Relaxed surfaces of Ga3InZn14O20 (Pm)

Miller indices refer to the conventional cell with roughly a = 5.6 Å, b = 3.2 Å, c = 24.3 Å, beta = 94.4°. A slab's termination, or an adsorbate's site, needn't be the most stable one. Unless it was free, the lattice is the bulk crystal's, which may come from another functional.

A (017) slab (15 Ga, 5 In, 100 O and 70 Zn atoms), relaxed in r2SCAN with the first 71 atoms held:
190
Lattice="5.6004 0 0 -1.8238 33.1806 0 0 0 25.966" pbc="T T F"
Zn -0.026 4.731 10.936
Zn 0.931 16.505 10.865
Zn 3.752 23.637 10.885
Zn 0.953 30.797 10.932
O 5.582 0.16 11.094
O 2.783 7.308 11.13
In 2.8 12.134 11.21
O 2.816 16.964 11.293
O 0.018 24.114 11.331
Zn 1.848 0.635 11.537
Zn 0.025 19.539 11.485
O 0.955 26.668 11.503
Ga 2.823 26.669 11.504
Zn 4.669 7.764 11.555
O 4.638 3.165 11.687
O 1.735 10.292 11.703
O 0.022 29.222 11.674
O 0.838 12.872 11.899
O 3.748 19.992 11.907
Zn 2.782 3.657 12.146
Zn 3.78 15.415 12.06
Zn 0.958 22.543 12.077
Zn 3.756 29.694 12.115
O -0.03 6.164 12.273
O 0.952 32.236 12.275
Ga 0 11.031 12.392
O 0.029 15.902 12.514
O 2.825 23.013 12.515
Zn 2.818 18.407 12.64
Zn 1.82 6.647 12.724
Ga 0.021 25.564 12.684
O 3.755 25.57 12.689
Zn 2.819 32.702 12.709
O 1.852 2.075 12.881
O 4.762 9.192 12.888
O 2.821 28.122 12.859
O 3.863 11.772 13.083
O 0.962 18.901 13.101
Zn 0.931 14.299 13.23
Zn 3.752 21.431 13.25
Zn -0.026 2.525 13.3
Zn 0.953 28.591 13.296
O 2.783 5.102 13.494
O 3.758 31.134 13.458
In 2.8 9.928 13.574
O 2.816 14.757 13.658
O 0.018 21.908 13.695
Zn 0.025 17.333 13.849
Zn 4.669 5.557 13.919
O 0.955 24.462 13.867
Ga 2.823 24.463 13.868
Zn 0.024 31.609 13.901
O 0.022 27.016 14.039
O 4.638 0.959 14.051
O 1.735 8.086 14.067
O 0.838 10.666 14.263
O 3.748 17.786 14.272
Zn 3.78 13.209 14.424
Zn 0.958 20.337 14.441
Zn 2.782 1.451 14.51
Zn 3.756 27.488 14.479
O -0.03 3.958 14.638
O 0.952 30.03 14.639
Ga 0 8.825 14.757
O 0.029 13.695 14.878
O 2.825 20.807 14.879
Zn 2.818 16.201 15.004
Ga 0.021 23.358 15.048
Zn 1.82 4.441 15.089
O 3.755 23.364 15.053
Zn 2.819 30.496 15.074
O 2.978 24.767 7.153
O 3.131 2.835 7.422
O 0.962 16.649 7.416
O 0.392 9.852 7.478
Zn 4.433 1.441 7.558
Zn 1.699 8.471 7.648
Zn 1.554 26 7.561
O 0.166 20.104 7.714
O 2.809 27.417 7.765
O 3.68 30.034 7.773
O 1.796 6.639 8.039
Zn 4.079 19.67 7.956
O 2.717 32.837 8.017
Ga -0.113 15.45 8.147
Zn 2.779 23.194 8.131
Zn 4.355 3.978 8.212
Zn 1.562 11.07 8.236
O 4.819 13.651 8.27
Zn 0.974 18.346 8.275
Ga -0.275 30.067 8.282
Zn 3.948 25.912 8.372
O 3.816 16.167 8.486
O 0.901 23.272 8.453
O 0.008 2.529 8.731
Zn 0.105 6.794 8.85
O 2.847 9.587 8.787
In 2.87 14.416 8.945
O 0.143 26.279 8.886
Ga 2.795 28.832 8.915
Zn 1.056 32.98 8.862
Zn 1.89 2.846 8.998
Zn 4.735 9.931 9.048
O 2.7 19.123 8.954
Zn 0.107 21.658 8.976
O 0.862 28.92 9.02
O 4.527 5.436 9.324
O 1.815 12.538 9.273
O -0.074 31.582 9.299
O 3.74 22.129 9.424
Zn 3.558 31.987 9.603
Zn 2.647 5.977 9.706
O 0.941 14.933 9.736
Zn 3.772 17.603 9.763
Zn 0.994 24.648 9.777
O 0.018 8.345 9.943
O 2.796 1.347 9.962
Ga -0.021 13.203 10.082
O 0.033 18.089 10.107
O 2.877 25.234 10.129
Zn 2.75 20.65 10.337
Ga 0.018 27.73 10.276
O 3.758 27.825 10.29
Zn 4.727 1.748 10.389
O 1.851 4.307 10.397
Zn 1.89 8.892 10.416
O 4.804 11.344 10.45
O 2.789 30.37 10.385
O 0.915 21.11 10.726
O 3.864 13.925 10.794
O 4.747 7.061 15.087
O 2.848 25.914 15.19
O 0.025 33.08 15.181
O 0.963 16.504 15.366
O 3.832 9.584 15.487
Zn 0.813 12.113 15.583
Zn 3.86 19.285 15.564
Zn 1.017 26.348 15.604
Zn 0.023 0.276 15.651
O 3.699 28.911 15.842
O 2.782 2.909 15.86
O 0.106 19.438 15.927
In 2.819 7.747 15.97
O 2.764 12.493 15.96
Zn 4.657 3.353 16.238
Zn -0.027 29.482 16.245
O 0.785 22.168 16.322
Ga 2.726 22.297 16.27
O 1.745 5.926 16.417
O 0 24.898 16.406
O 2.719 32.041 16.402
O 0.79 8.382 16.594
Zn 0.114 15.187 16.628
O 3.747 15.558 16.607
Ga -0.078 6.577 16.8
Zn 0.844 17.921 16.775
Zn 3.666 11.018 16.945
Zn 3.702 25.205 16.91
O 0.923 27.844 16.939
O 0.074 1.816 17.033
Zn 2.676 14.135 17.017
Zn 0.837 32.408 16.961
O -0.075 11.353 17.237
O 4.943 4.894 17.327
O 2.782 18.444 17.283
O -0.231 30.957 17.412
O 3.642 21.111 17.501
O 2.673 23.74 17.452
Zn 1.828 2.431 17.708
O 3.923 7.273 17.749
Zn 1.019 9.82 17.712
Zn 2.662 28.354 17.721
Zn 4.01 17.134 17.822
Zn 3.595 30.968 17.889
O 1.082 14.093 17.976
Ga -0.195 21.633 18.019
Zn 0.94 24.064 17.995
Zn -0.419 27.264 17.97
Zn 4.323 1.232 18.079
In 3.079 5.388 18.137
O 0.152 16.766 18.102
Ga 2.352 19.993 18.109
O 2.648 0.712 18.24
O 3.534 26.69 18.215
Zn 1.256 12.334 18.387
O 2.399 10.826 18.457
O 0.784 20.286 18.775
O 2.479 29.87 18.757
O 2.33 3.772 18.919
O -0.292 23.135 18.96

A (017) slab (15 Ga, 5 In, 100 O and 70 Zn atoms), relaxed in r2SCAN with the first 71 atoms held:
190
Lattice="5.6004 0 0 -1.8238 33.1806 0 0 0 25.9662" pbc="T T F"
Zn 3.78 15.415 10.875
Zn 0.958 22.543 10.892
Zn 3.756 29.694 10.93
Zn 2.782 3.657 10.961
O -0.03 6.164 11.089
O 0.952 32.236 11.09
Ga 0 11.031 11.208
O 0.029 15.902 11.329
O 2.825 23.013 11.331
Zn 1.82 6.647 11.54
Zn 2.818 18.407 11.455
Ga 0.021 25.564 11.499
O 3.755 25.57 11.505
Zn 2.819 32.702 11.525
O 1.852 2.075 11.697
O 4.762 9.192 11.703
O 2.821 28.122 11.675
O 3.863 11.772 11.899
O 0.962 18.901 11.917
Zn 0.931 14.299 12.045
Zn -0.026 2.525 12.116
Zn 3.752 21.431 12.065
Zn 0.953 28.591 12.112
O 2.783 5.102 12.31
O 3.758 31.134 12.274
In 2.8 9.928 12.389
O 2.816 14.757 12.473
O 0.018 21.908 12.511
Zn 4.669 5.557 12.735
Zn 0.025 17.333 12.665
O 0.955 24.462 12.682
Ga 2.823 24.463 12.684
Zn 0.024 31.609 12.717
O 4.638 0.959 12.867
O 1.735 8.086 12.883
O 0.022 27.016 12.854
O 0.838 10.666 13.079
O 3.748 17.786 13.087
Zn 3.78 13.209 13.24
Zn 2.782 1.451 13.326
Zn 0.958 20.337 13.257
Zn 3.756 27.488 13.295
O -0.03 3.958 13.453
O 0.952 30.03 13.455
Ga 0 8.825 13.572
O 0.029 13.695 13.694
O 2.825 20.807 13.695
Zn 2.818 16.201 13.82
Zn 1.82 4.441 13.904
Ga 0.021 23.358 13.864
O 3.755 23.364 13.869
Zn 2.819 30.496 13.889
O 2.821 25.916 14.039
O 4.762 6.986 14.067
O 0.028 33.05 14.061
O 3.863 9.566 14.263
O 0.962 16.695 14.281
Zn 0.931 12.093 14.41
Zn 3.752 19.224 14.43
Zn 5.575 0.319 14.48
Zn 0.953 26.385 14.476
O 3.758 28.928 14.638
O 2.783 2.896 14.674
In 2.8 7.722 14.754
O 2.816 12.551 14.837
O 0.018 19.702 14.875
Zn 0.025 15.127 15.029
O 0.955 22.256 15.047
Ga 2.823 22.257 15.048
Zn 4.669 3.351 15.099
Zn 0.024 29.403 15.081
O 3.309 16.086 7.025
O 0.185 23.678 7.144
O 0.352 1.756 7.427
O 3.288 8.83 7.523
Zn 1.629 0.343 7.557
Zn 4.478 7.342 7.624
Zn -1.247 24.9 7.557
O 2.943 19.168 7.709
In 2.56 14.475 7.832
O 0.003 26.323 7.764
O 0.88 28.939 7.771
Zn 1.288 18.602 7.911
O 4.527 5.514 8.02
O -0.086 31.736 8.007
Zn -0.037 22.116 8.134
Zn 1.595 2.882 8.225
O 1.709 12.57 8.205
Zn 4.601 9.935 8.276
Zn 3.772 17.43 8.259
Ga 2.525 28.975 8.281
Zn 1.153 24.823 8.36
O 3.688 22.24 8.454
O 0.696 14.956 8.627
O 2.82 1.414 8.728
O 0.139 8.366 8.721
Zn 2.881 5.742 8.914
O -0.075 18.044 8.94
O 2.942 25.203 8.884
Ga -0.005 27.736 8.915
Zn -1.739 31.882 8.866
Zn 4.7 1.743 8.986
Zn 1.988 8.841 9.028
Zn 2.88 20.644 9.002
O 3.664 27.835 9.025
Ga 0.111 13.27 9.145
O 1.725 4.345 9.34
O 4.818 11.4 9.345
O 2.725 30.489 9.3
O 0.915 21.062 9.443
O 3.899 13.906 9.519
Zn 0.755 30.89 9.596
Zn -0.18 4.848 9.662
Zn 0.945 16.489 9.749
Zn 3.8 23.591 9.794
O 0.007 0.251 9.965
O 2.865 7.296 10.002
In 2.803 12.114 10.01
O 2.826 16.957 10.065
O 0.088 24.145 10.128
Zn -0.042 19.562 10.344
Ga 2.816 26.639 10.277
O 0.955 26.734 10.292
Zn 1.941 0.657 10.398
O 4.635 3.193 10.384
Zn 4.788 7.805 10.414
O 1.796 10.228 10.438
O -0.009 29.274 10.383
O 3.71 19.996 10.718
O 0.86 12.769 10.85
O 1.752 5.906 15.145
O 0.047 24.812 15.187
O 2.82 31.963 15.171
O 3.748 15.39 15.349
O 0.807 8.474 15.483
Zn 3.702 11.034 15.582
Zn 1.074 18.2 15.573
Zn 3.817 25.256 15.604
Zn 1.007 32.362 15.655
O -0.029 1.776 15.818
O 0.916 27.824 15.842
Ga 0.039 6.66 15.889
O 2.921 18.345 15.934
O 0.013 11.453 16.028
Zn 1.832 2.225 16.22
O 4.694 4.907 16.198
O 3.581 21.072 16.327
Ga -0.08 21.199 16.267
Zn 2.784 28.426 16.264
O 2.799 23.804 16.404
O -0.109 30.978 16.422
Zn 2.887 14.095 16.622
O 0.933 14.491 16.644
O 3.808 7.252 16.658
Zn 3.659 16.816 16.756
Zn 0.926 9.931 16.929
Zn 0.902 24.109 16.909
O 3.724 26.765 16.931
O 2.904 0.729 17.016
In 2.756 5.414 17.008
Zn 3.607 31.397 16.981
Zn -0.149 13.085 17.082
O 2.823 10.128 17.159
O -0.012 17.354 17.284
O -0.129 22.644 17.446
O 2.559 29.921 17.412
O 1.793 3.673 17.468
O 0.836 20.015 17.498
Zn 4.631 1.514 17.698
O 0.808 6.189 17.675
Zn 4.08 8.696 17.734
Zn -0.135 27.264 17.717
Ga 0.13 4.409 17.806
Zn 1.237 16.073 17.844
Zn 0.784 29.887 17.893
Zn 1.538 0.145 18.027
O 3.809 12.972 17.952
Ga 2.595 20.546 18.025
Zn 3.74 22.971 17.993
Zn 2.379 26.176 17.953
O 2.975 15.68 18.102
Ga -0.464 18.903 18.101
O 0.735 25.598 18.208
O 3.604 32.961 18.232
Zn 4.03 11.216 18.363
O 4.619 3.229 18.508
O -0.296 9.827 18.513
O -0.33 28.78 18.75
O 3.578 19.203 18.785
O 2.499 22.052 18.958

A (11-3) slab (12 Ga, 4 In, 80 O and 56 Zn atoms), relaxed in r2SCAN with the first 56 atoms held:
152
Lattice="6.4669 0 0 0.0366 25.39 0 0 0 25.6198" pbc="T T F"
Zn 4.871 9.219 10.849
Zn 1.632 9.205 10.85
Ga 0.019 12.003 10.965
Ga 3.251 12 10.966
O 1.629 7.324 11.429
O 4.874 7.342 11.43
O 3.248 16.944 11.392
O 6.487 16.947 11.394
In 1.616 0.826 11.473
Ga 4.85 0.827 11.473
O 3.249 10.104 11.549
O 1.64 19.726 11.515
O 4.862 19.707 11.513
O 0.021 10.108 11.552
Zn 3.25 15.064 11.973
Zn 6.486 15.065 11.974
Zn 1.637 17.843 12.094
Zn 4.865 17.828 12.096
Zn 1.656 4.231 12.4
Zn 4.848 4.207 12.382
Zn 0.015 6.97 12.517
Zn 3.255 7.009 12.508
O 4.861 22.735 12.532
O 1.638 22.791 12.522
O 6.353 0.118 12.6
O 3.315 0.155 12.707
O 0.018 12.557 12.747
O 3.252 12.552 12.75
O 4.767 2.328 12.913
O 1.729 2.365 13.02
O 0.014 5.084 13.098
O 3.258 5.139 13.088
O 1.635 14.723 13.056
O 4.868 14.727 13.054
Zn 1.637 20.902 13.104
Zn 4.864 20.862 13.112
Zn 6.463 23.639 13.221
Zn 3.271 23.664 13.239
Zn 0.015 10.031 13.526
Zn 3.254 10.045 13.525
Ga 1.634 12.826 13.641
Ga 4.869 12.829 13.641
Ga 3.233 1.653 14.148
In 6.466 1.653 14.149
O 0.012 8.15 14.105
O 3.257 8.168 14.106
O 1.631 17.77 14.067
O 4.87 17.773 14.07
O 1.632 10.93 14.225
O 4.871 10.934 14.228
O 3.245 20.533 14.189
O 6.49 20.552 14.191
Zn 1.633 15.89 14.649
Zn 4.869 15.891 14.65
Zn 3.249 18.654 14.772
Zn 6.487 18.669 14.77
O 1.307 21.364 7.113
O 4.64 21.442 7.14
Zn 2.964 22.3 7.264
O 2.409 24.122 7.374
O 3.252 11.345 7.544
O 0.018 11.36 7.543
Zn 6.25 22.417 7.619
O 5.625 24.344 7.84
Zn 1.528 19.772 8.01
Zn 4.778 19.818 8.002
Ga 4.87 11.054 8.25
Ga 1.633 11.057 8.252
Zn 0.022 8.191 8.467
Zn 3.25 8.21 8.465
O 0.027 6.384 8.814
O 3.25 6.403 8.814
O 1.631 9.187 8.764
O 4.875 9.183 8.76
O 1.595 16.231 8.774
O 4.823 16.222 8.772
O 3.149 19.035 8.758
O 6.363 19.017 8.772
In 3.57 24.789 8.788
Ga 0.043 24.996 9.235
Zn 3.213 17.111 9.308
Zn 6.439 17.097 9.31
Zn 1.629 14.562 9.529
Zn 4.86 14.554 9.528
Zn 1.642 6.104 9.806
Zn 4.869 6.141 9.8
O 6.47 21.944 9.794
O 3.253 21.982 9.829
Zn 3.282 3.273 10.015
Zn 6.471 3.311 9.954
O 1.634 11.722 10.034
O 4.868 11.717 10.036
O 6.389 1.426 10.143
O 1.624 24.629 10.075
O 3.389 1.414 10.216
O 3.242 13.879 10.343
O 6.476 13.883 10.341
O 1.643 4.164 10.38
O 4.877 4.231 10.372
O 4.967 24.646 10.376
Zn 3.247 20.104 10.455
Zn 6.479 20.068 10.469
Zn 1.626 22.66 10.547
Zn 4.873 22.619 10.604
Zn 3.264 5.3 15.031
Zn 0.024 5.259 15.091
O 3.182 3.256 15.22
Zn 1.639 7.93 15.204
Zn 4.873 7.904 15.221
O 0.037 23.673 15.245
O 3.207 23.589 15.258
O 4.698 1.022 15.387
O 1.657 13.379 15.391
O 4.886 13.427 15.358
O 1.704 1.089 15.474
O 0.033 3.279 15.518
Zn 4.832 24.494 15.614
Zn 1.649 24.564 15.637
O 1.655 6.024 15.767
O 4.876 6.005 15.768
O 0.067 15.533 15.8
O 3.213 15.542 15.792
Zn 0.094 21.603 15.939
Zn 3.164 21.583 15.938
Ga 6.48 13.736 16.291
Ga 3.3 13.75 16.301
Ga 1.623 2.922 16.354
Zn 4.892 11.125 16.393
Zn 1.67 11.167 16.368
O 3.403 18.559 16.706
O 6.322 18.553 16.701
In 4.554 3.101 16.83
O 4.948 9.127 16.829
O 1.735 9.158 16.801
O 4.866 21.538 16.803
O 1.625 21.005 16.866
O 0.035 12.046 17.035
O 3.291 12.058 17.043
Zn 4.866 19.683 17.063
Zn 1.627 19.082 17.378
Zn 3.308 8.336 17.594
Zn 0.111 8.383 17.586
Zn 3.316 16.677 17.624
Zn 6.406 16.67 17.622
O 2.483 3.672 17.721
Zn 1.845 5.63 17.901
O 4.858 15.707 18.008
O 5.691 3.958 18.16
Zn 5.115 5.779 18.151
O 1.627 17.261 18.234
O 0.31 6.721 18.349
O 3.442 6.656 18.339

A (10-6) slab (12 Ga, 4 In, 80 O and 56 Zn atoms), relaxed in r2SCAN with the first 55 atoms held:
152
Lattice="3.2337 0 0 0 39.9804 0 0 0 27.8333" pbc="T T F"
O 0 5.375 11.516
O 1.617 32.354 11.593
O 0 12.616 11.767
O 0 24.391 11.821
O 0 19.871 12.03
Zn 1.617 21.01 11.99
Zn 0 3.497 12.132
Zn 1.617 16.435 12.161
O 1.617 0.094 12.273
Zn 0 38.947 12.339
O 1.617 35.49 12.44
O 1.617 14.561 12.783
O 0 27.391 12.841
Ga 0 11.137 12.905
Zn 1.617 24.088 12.912
O 1.617 7.704 13.023
In 1.617 28.852 13.001
Zn 0 6.571 13.081
Zn 1.617 33.614 13.09
O 1.617 3.155 13.213
O 0 30.31 13.158
O 1.617 10.394 13.471
O 1.617 22.21 13.558
O 1.617 17.624 13.724
Zn 0 18.755 13.661
Zn 1.617 1.284 13.839
Zn 0 14.222 13.867
Zn 1.617 36.691 14.011
O 0 37.827 13.967
O 0 33.309 14.177
O 1.617 25.347 14.406
O 0 12.343 14.48
Ga 1.617 8.908 14.603
Zn 0 21.814 14.626
O 0 5.479 14.726
Ga 0 26.625 14.7
Zn 1.617 4.348 14.778
Zn 0 31.438 14.774
O 0 0.923 14.914
O 1.617 27.903 14.992
O 0 8.165 15.165
O 0 19.94 15.22
O 0 15.42 15.428
Zn 1.617 16.559 15.388
Zn 0 39.026 15.531
Zn 1.617 11.984 15.559
Zn 0 34.495 15.737
O 1.617 35.623 15.672
O 1.617 31.039 15.839
O 1.617 10.11 16.181
O 0 22.94 16.239
Ga 0 6.686 16.304
Zn 1.617 19.637 16.31
O 1.617 3.252 16.421
In 1.617 24.4 16.4
O 0 6.65 7.261
O 0 2.178 7.387
Zn 1.617 5.83 7.502
O 0 19.889 7.736
O 1.617 34.22 7.702
O 0 14.394 7.848
Zn 1.617 13.475 8.135
O 0 17.233 8.147
Ga 1.617 18.338 8.053
Ga 0 35.46 8.118
Zn 0 0.583 8.223
O 0 9.872 8.182
O 1.617 36.632 8.261
O 0 28.592 8.368
Zn 0 30.346 8.5
Zn 0 8.077 8.59
O 0 24.317 8.641
Zn 1.617 20.783 8.693
Zn 0 3.411 8.784
Zn 1.617 25.17 8.808
O 1.617 4.493 8.943
O 1.617 39.878 9.061
Ga 0 15.65 9.296
Zn 1.617 28.337 9.489
O 0 31.833 9.459
Zn 0 11.04 9.612
O 1.617 12.207 9.619
In 1.617 33.355 9.59
Zn 1.617 37.996 9.604
O 1.617 7.599 9.769
O 1.617 19.051 9.752
O 1.617 14.906 9.991
O 0 34.68 9.957
O 1.617 22.032 10.206
Zn 0 23.151 10.22
O 1.617 26.568 10.198
Zn 1.617 5.775 10.439
Zn 1.617 1.196 10.626
O 0 2.281 10.583
Zn 0 18.568 10.635
O 0 37.774 10.773
O 1.617 29.767 10.955
O 0 16.717 11.056
Ga 1.617 13.394 11.175
Zn 1.617 8.818 11.301
O 0 9.949 11.341
Zn 0 26.234 11.262
Ga 0 31.117 11.37
Zn 0 35.958 11.42
Zn 1.617 29.173 16.446
Zn 0 2.079 16.451
O 0 25.895 16.604
O 1.617 38.694 16.623
O 1.617 5.928 16.939
Zn 0 14.302 17.042
O 1.617 17.784 16.952
O 1.617 13.187 17.135
Zn 0 9.803 17.236
Zn 1.617 36.79 17.231
Zn 1.617 32.336 17.385
O 0 33.392 17.366
O 0 28.916 17.571
O 1.617 21.024 17.661
Ga 1.617 4.397 17.945
O 0 7.872 17.901
Zn 0 17.478 18.087
Ga 0 22.109 18.064
O 0 1.013 18.173
Zn 0 27.089 18.225
Zn 1.617 39.804 18.228
O 0 36.447 18.302
O 1.617 23.527 18.414
O 0 15.589 18.629
O 0 3.847 18.727
O 0 10.969 18.796
Zn 1.617 12.129 18.904
Zn 0 30.264 18.908
Zn 1.617 7.694 19.012
Zn 0 34.603 19.042
O 1.617 31.208 19.124
O 1.617 26.776 19.322
Zn 1.617 24.995 19.416
Zn 1.617 14.899 19.478
O 0 18.747 19.554
Ga 0 2.102 19.703
In 1.617 20.082 19.673
Zn 0 37.819 19.666
O 1.617 5.79 19.781
O 1.617 38.728 19.834
O 0 21.505 19.856
O 1.617 34.236 19.982
Zn 0 9.765 20.298
O 1.617 13.312 20.344
Zn 0 5.232 20.394
O 1.617 2.276 20.478
O 1.617 8.854 20.551
Zn 1.617 32.509 20.676

A (10-6) slab (12 Ga, 4 In, 80 O and 56 Zn atoms), relaxed in r2SCAN with the first 55 atoms held:
152
Lattice="3.2337 0 0 0 39.9804 0 0 0 27.8207" pbc="T T F"
O 1.617 3.155 11.508
O 0 30.31 11.453
O 1.617 10.394 11.766
O 1.617 22.21 11.853
O 1.617 17.624 12.019
Zn 0 18.755 11.957
Zn 1.617 1.284 12.135
Zn 0 14.222 12.162
Zn 1.617 36.691 12.306
O 0 37.827 12.262
O 0 33.309 12.472
O 1.617 25.347 12.701
O 0 12.343 12.775
Ga 1.617 8.908 12.898
Zn 0 21.814 12.921
O 0 5.479 13.021
Ga 0 26.625 12.995
Zn 1.617 4.348 13.074
Zn 0 31.438 13.069
O 0 0.923 13.21
O 1.617 27.903 13.287
O 0 8.165 13.46
O 0 19.94 13.515
O 0 15.42 13.723
Zn 1.617 16.559 13.683
Zn 0 39.026 13.826
Zn 1.617 11.984 13.854
Zn 0 34.495 14.033
O 1.617 35.623 13.967
O 1.617 31.039 14.134
O 1.617 10.11 14.476
O 0 22.94 14.535
Ga 0 6.686 14.599
Zn 1.617 19.637 14.606
O 1.617 3.252 14.716
In 1.617 24.4 14.695
Zn 0 2.12 14.774
Zn 1.617 29.162 14.783
O 0 25.859 14.851
O 1.617 38.684 14.906
O 1.617 5.942 15.165
O 1.617 17.758 15.251
O 1.617 13.173 15.417
Zn 0 14.303 15.355
Zn 1.617 36.813 15.533
Zn 0 9.771 15.56
Zn 1.617 32.239 15.704
O 0 33.376 15.66
O 0 28.858 15.87
O 1.617 20.895 16.099
O 0 7.891 16.174
Ga 1.617 4.457 16.297
Zn 0 17.362 16.32
O 0 1.028 16.419
Ga 0 22.174 16.393
O 1.617 4.427 7.255
O 1.617 39.929 7.387
Zn 0 3.609 7.498
O 1.617 17.677 7.729
O 1.617 12.174 7.838
O 0 31.751 7.856
Ga 0 16.126 8.047
In 1.617 33.168 8.031
Zn 0 11.256 8.131
O 1.617 15.019 8.144
O 0 34.505 8.145
O 1.617 7.651 8.173
Zn 1.617 38.341 8.231
O 1.617 26.499 8.391
Zn 1.617 28.265 8.367
Zn 1.617 5.857 8.584
O 1.617 22.056 8.63
Zn 0 18.574 8.689
Zn 1.617 1.187 8.78
Zn 0 22.916 8.785
O 0 2.269 8.937
O 0 37.652 9.072
Ga 1.617 13.428 9.288
O 1.617 29.755 9.315
Zn 0 26.144 9.484
Zn 1.617 8.819 9.604
O 0 9.984 9.614
Ga 0 31.157 9.648
Zn 0 35.773 9.596
O 0 16.839 9.745
O 0 5.377 9.762
O 0 12.68 9.979
O 0 24.341 10.125
O 1.617 32.255 10.059
O 0 19.822 10.208
Zn 1.617 20.943 10.245
Zn 0 3.554 10.431
O 1.617 0.061 10.586
Zn 1.617 16.332 10.621
Zn 0 38.96 10.634
O 1.617 35.489 10.746
O 1.617 14.485 11.049
O 0 27.379 11.105
Ga 0 11.173 11.171
Zn 1.617 24.065 11.222
Zn 0 6.594 11.296
O 1.617 7.724 11.331
In 1.617 28.871 11.358
Zn 1.617 33.664 11.408
Zn 0 27.003 16.406
Zn 1.617 39.838 16.444
O 0 36.458 16.619
O 1.617 23.507 16.747
O 0 3.7 16.931
O 0 15.507 16.922
O 0 10.968 17.137
Zn 1.617 12.089 17.05
Zn 1.617 7.581 17.228
Zn 0 34.547 17.22
Zn 0 30.133 17.408
O 1.617 31.187 17.366
O 1.617 26.685 17.5
O 0 18.618 17.773
Ga 0 2.173 17.944
O 1.617 5.645 17.894
Zn 1.617 15.27 18.079
In 1.617 19.941 18.126
Zn 1.617 24.882 18.216
Zn 0 37.575 18.22
O 1.617 38.765 18.162
O 0 21.474 18.274
O 1.617 34.222 18.299
O 1.617 13.373 18.637
O 1.617 1.621 18.725
O 1.617 8.744 18.791
Zn 0 9.907 18.898
Zn 1.617 28.006 18.877
Zn 0 5.472 19.003
Zn 1.617 32.383 19.044
O 0 28.952 19.12
Zn 0 22.909 19.346
O 0 24.691 19.339
O 1.617 16.641 19.436
Zn 0 12.685 19.479
Ga 0 17.814 19.59
Zn 1.617 35.598 19.658
Ga 1.617 39.853 19.695
O 0 3.565 19.771
O 0 36.505 19.83
O 1.617 19.057 20.013
O 0 31.991 19.978
Zn 1.617 7.54 20.293
O 0 11.09 20.336
Zn 1.617 3.01 20.388
O 0 0.043 20.469
O 0 6.628 20.544
Zn 0 30.261 20.661
